Relaxed structures: Si0.71875Ge0.28125/Si0.28125Ge0.71875 on Si(001)

Each layer is strained to the substrate's lattice, and an alloy is one quasirandom cell.

A superlattice of the two layers (Ge44Si52), relaxed in r2SCAN:
96
Lattice="7.682 0 0 0 7.682 0 0 0 33.6525" pbc="T T T"
Ge 3.833 0.013 0.737
Si 3.837 3.826 0.691
Si 0.004 3.851 0.679
Si 0.009 7.671 0.699
Si 1.917 3.84 2.046
Si 5.765 3.81 2.035
Si 1.887 0 2.109
Si 5.795 0.031 2.077
Si 1.91 1.942 3.436
Si 5.773 1.931 3.447
Si 1.914 5.739 3.434
Ge 5.768 5.753 3.434
Si 3.835 1.948 4.791
Si 0.007 1.954 4.81
Si 0.028 5.73 4.822
Si 3.813 5.735 4.804
Ge 0.041 0.003 6.191
Si 3.853 3.843 6.18
Si 7.671 3.84 6.195
Ge 3.8 7.681 6.178
Si 5.761 3.848 7.544
Ge 1.922 3.844 7.594
Si 1.927 7.681 7.645
Ge 5.756 7.677 7.594
Si 1.942 1.911 8.99
Ge 5.739 1.963 8.988
Ge 5.765 5.72 9.013
Si 1.919 5.772 9.013
Ge 0.031 1.927 10.403
Si 3.812 1.956 10.38
Si 3.816 5.729 10.385
Si 0.026 5.756 10.407
Ge 3.836 0.003 11.749
Si 3.822 3.84 11.777
Si 0.017 3.863 11.792
Si 0.006 7.661 11.783
Si 5.775 0.017 13.132
Si 5.762 3.825 13.119
Si 1.92 3.846 13.166
Si 1.908 7.679 13.158
Si 1.919 1.915 14.514
Si 5.763 1.92 14.5
Si 1.923 5.768 14.523
Ge 5.759 5.763 14.522
Si 3.844 1.934 15.869
Si 7.679 1.892 15.864
Si 3.813 5.749 15.903
Si 0.028 5.791 15.9
Ge 0.006 3.831 17.242
Si 3.834 3.835 17.246
Si 0.007 0.012 17.277
Ge 3.835 0.007 17.291
Si 1.891 0.03 18.682
Ge 1.943 3.809 18.685
Ge 5.738 3.843 18.665
Si 5.791 7.681 18.654
Si 1.918 1.894 20.087
Ge 5.762 1.886 20.084
Ge 1.893 5.788 20.088
Ge 5.79 5.796 20.098
Ge 0.028 1.911 21.518
Ge 3.812 1.901 21.516
Si 0.005 5.771 21.523
Ge 3.837 5.777 21.521
Ge 0.003 3.872 22.936
Ge 3.838 3.843 22.959
Ge 0.03 7.65 22.972
Ge 3.809 7.676 22.995
Ge 1.912 3.855 24.412
Ge 5.77 3.853 24.409
Si 1.919 7.666 24.41
Ge 5.76 7.67 24.407
Ge 1.917 1.887 25.815
Ge 5.765 1.915 25.841
Ge 1.921 5.795 25.869
Ge 5.76 5.767 25.896
Ge 0.006 1.877 27.285
Ge 3.834 1.934 27.288
Si 0.009 5.799 27.287
Si 3.83 5.751 27.291
Ge 0.011 3.865 28.653
Si 3.828 3.87 28.67
Si 0.005 7.654 28.716
Ge 3.837 7.652 28.725
Si 1.892 0.007 30.113
Ge 1.937 3.832 30.107
Ge 5.744 3.856 30.073
Si 5.791 7.667 30.091
Si 1.914 1.897 31.485
Ge 5.766 1.897 31.489
Ge 1.889 5.786 31.544
Ge 5.794 5.785 31.536
Ge 0.031 1.916 32.933
Ge 3.809 1.928 32.91
Ge 3.844 5.752 32.961
Si 7.681 5.765 32.983
